Relaxed surfaces of RaSn2O5 (Cmce)

Miller indices refer to the conventional cell with roughly a = 6.0 Å, b = 10.7 Å, c = 15.1 Å. A slab's termination, or an adsorbate's site, needn't be the most stable one. Unless it was free, the lattice is the bulk crystal's, which may come from another functional.

A (001) slab (20 O, 4 Ra and 8 Sn atoms), relaxed in r2SCAN with the first 12 atoms held:
32
Lattice="5.9647 0 0 2.9823 5.3488 0 0 0 28.525" pbc="T T F"
Sn 5.965 1.846 11.624
Sn 2.982 0.05 12.152
O 5.965 3.552 12.833
O 1.445 1.014 12.939
O 4.52 1.014 12.939
Ra 2.982 3.6 13.035
Ra 5.965 1.749 15.491
O 4.427 4.335 15.586
O 7.502 4.335 15.586
O 2.982 1.797 15.692
Sn 5.965 5.298 16.373
Sn 2.982 3.503 16.901
O 1.515 0.942 8.051
O 4.449 0.942 8.051
O 2.982 3.531 8.137
Ra 5.965 3.544 8.112
Sn 5.965 0.001 8.89
Sn 2.982 1.792 9.28
O 5.965 5.319 10.221
O 1.484 2.576 10.447
O 4.48 2.576 10.447
O 2.982 5.316 10.828
O 5.965 0.033 17.697
O 4.467 2.773 18.078
O 7.463 2.773 18.078
O 2.982 0.03 18.304
Sn 5.965 3.557 19.245
Sn 2.982 5.347 19.635
Ra 2.982 1.805 20.413
O 5.965 1.817 20.388
O 4.498 4.407 20.474
O 7.432 4.407 20.474

A (001) slab (40 O, 8 Ra and 16 Sn atoms), relaxed in r2SCAN with the first 32 atoms held:
64
Lattice="5.9647 0 0 2.9823 5.3488 0 0 0 43.5861" pbc="T T F"
Ra 5.965 1.749 15.491
O 4.427 4.335 15.586
O 7.502 4.335 15.586
O 2.982 1.797 15.692
Sn 5.965 5.298 16.373
Sn 2.982 3.503 16.901
O 2.982 5.34 17.756
O 4.473 2.745 18.028
O 7.456 2.745 18.028
O 5.965 5.34 18.299
Sn 5.965 3.503 19.155
Sn 2.982 5.298 19.682
O 5.965 1.797 20.363
O 4.52 4.335 20.47
O 7.409 4.335 20.47
Ra 2.982 1.749 20.565
Ra 5.965 3.6 23.021
O 1.537 1.014 23.116
O 4.427 1.014 23.116
O 2.982 3.552 23.223
Sn 5.965 0.05 23.904
Sn 2.982 1.846 24.431
O 2.982 0.008 25.287
O 1.491 2.603 25.558
O 4.473 2.603 25.558
O 5.965 0.008 25.83
Sn 5.965 1.846 26.685
Sn 2.982 0.05 27.213
O 5.965 3.552 27.894
O 1.445 1.014 28
O 4.52 1.014 28
Ra 2.982 3.6 28.096
O 1.514 0.909 8.073
O 4.451 0.909 8.073
Ra 5.965 3.514 8.132
O 2.982 3.501 8.157
Sn 2.982 5.317 8.916
Sn 2.982 1.762 9.299
O 5.965 5.294 10.246
O 1.483 2.546 10.46
O 4.482 2.546 10.46
O 2.982 5.285 10.856
Sn 5.965 1.817 11.638
Sn 2.982 0.037 12.176
O 5.965 3.526 12.85
O 1.45 1.015 12.974
O 4.515 1.015 12.974
Ra 2.982 3.572 13.074
Ra 5.965 1.777 30.512
O 4.432 4.334 30.612
O 7.497 4.334 30.612
O 2.982 1.823 30.736
Sn 5.965 5.312 31.41
Sn 2.982 3.532 31.948
O 5.965 0.064 32.73
O 4.465 2.803 33.126
O 7.464 2.803 33.126
O 2.982 0.055 33.34
Sn 5.965 3.587 34.287
Sn 5.965 0.032 34.67
O 5.965 1.848 35.429
Ra 2.982 1.835 35.455
O 4.496 4.44 35.513
O 7.433 4.44 35.513
